Relaxed crystal structures

K2PbO3 (Pnma), relaxed in r2SCAN:
{"group": "Pnma", "cell": {"a": 6.019, "b": 10.576, "c": 6.952}, "sites": [["K", "8d", 0.2314, 0.0857, 0.1116], ["Pb", "4c", 0.2689, 0.25, 0.6508], ["O", "4c", 0.3743, 0.25, 0.3735], ["O", "8d", 0.0066, 0.1158, 0.7189]]}

K4PbO4 (Cmcm), relaxed in r2SCAN:
{"group": "Cmcm", "cell": {"a": 10.15, "b": 10.004, "c": 7.434}, "sites": [["Pb", "4c", 0, 0.3282, 0.25], ["K", "8e", 0.1612, 0, 0], ["K", "8g", 0.3443, 0.2036, 0.25], ["O", "8f", 0, 0.2064, 0.0201], ["O", "8g", 0.1785, 0.4298, 0.25]]}

Ra2PbO4 (I4/mmm), relaxed in r2SCAN:
{"group": "I4/mmm", "cell": {"a": 4.38, "c": 13.673}, "sites": [["Ra", "4e", 0, 0, 0.3557], ["Pb", "2a", 0, 0, 0], ["O", "4c", 0, 0.5, 0], ["O", "4e", 0, 0, 0.1579]]}

PbAc2MgO6 (P21/c), relaxed in r2SCAN:
{"group": "P2_1/n", "cell": {"a": 5.84, "b": 5.911, "c": 8.285, "beta": 90.23}, "sites": [["Pb", "2a", 0, 0, 0], ["Mg", "2d", 0, 0, 0.5], ["Ac", "4e", 0.5093, 0.9607, 0.2494], ["O", "4e", 0.0856, 0.0252, 0.2547], ["O", "4e", 0.7059, 0.2144, 0.0466], ["O", "4e", 0.2144, 0.2934, 0.9539]]}

Cs4PbO4 (Cmcm), relaxed in r2SCAN:
{"group": "Cmcm", "cell": {"a": 11.025, "b": 11.398, "c": 7.785}, "sites": [["Pb", "4c", 0, 0.3189, 0.25], ["Cs", "8e", 0.1651, 0, 0], ["Cs", "8g", 0.3408, 0.2068, 0.25], ["O", "8f", 0, 0.2067, 0.034], ["O", "8g", 0.1641, 0.4115, 0.25]]}

Ra3PbO5 (I4/mcm), relaxed in r2SCAN:
{"group": "I4/mcm", "cell": {"a": 7.553, "c": 12.885}, "sites": [["Ra", "4a", 0, 0, 0.25], ["Ra", "8h", 0.6807, 0.1807, 0], ["Pb", "4b", 0, 0.5, 0.25], ["O", "4c", 0, 0, 0], ["O", "16l", 0.1504, 0.6504, 0.15]]}

Ra2PbO4 (Pbam), relaxed in r2SCAN:
{"group": "Pbam", "cell": {"a": 6.755, "b": 10.775, "c": 3.665}, "sites": [["Pb", "2a", 0, 0, 0], ["Ra", "4h", 0.0689, 0.3228, 0.5], ["O", "4h", 0.2, 0.0547, 0.5], ["O", "4g", 0.3736, 0.3196, 0]]}

Ra2PbO4 (C2/m), relaxed in r2SCAN:
{"group": "C2/m", "cell": {"a": 13.229, "b": 6.379, "c": 7.893, "beta": 118.47}, "sites": [["Ra", "4i", 0.5207, 0, 0.246], ["Ra", "4i", 0.8376, 0, 0.2298], ["Pb", "4i", 0.1756, 0, 0.2317], ["O", "4i", 0.3549, 0, 0.363], ["O", "4i", 0.0826, 0, 0.3801], ["O", "8j", 0.1377, 0.2649, 0.0601]]}
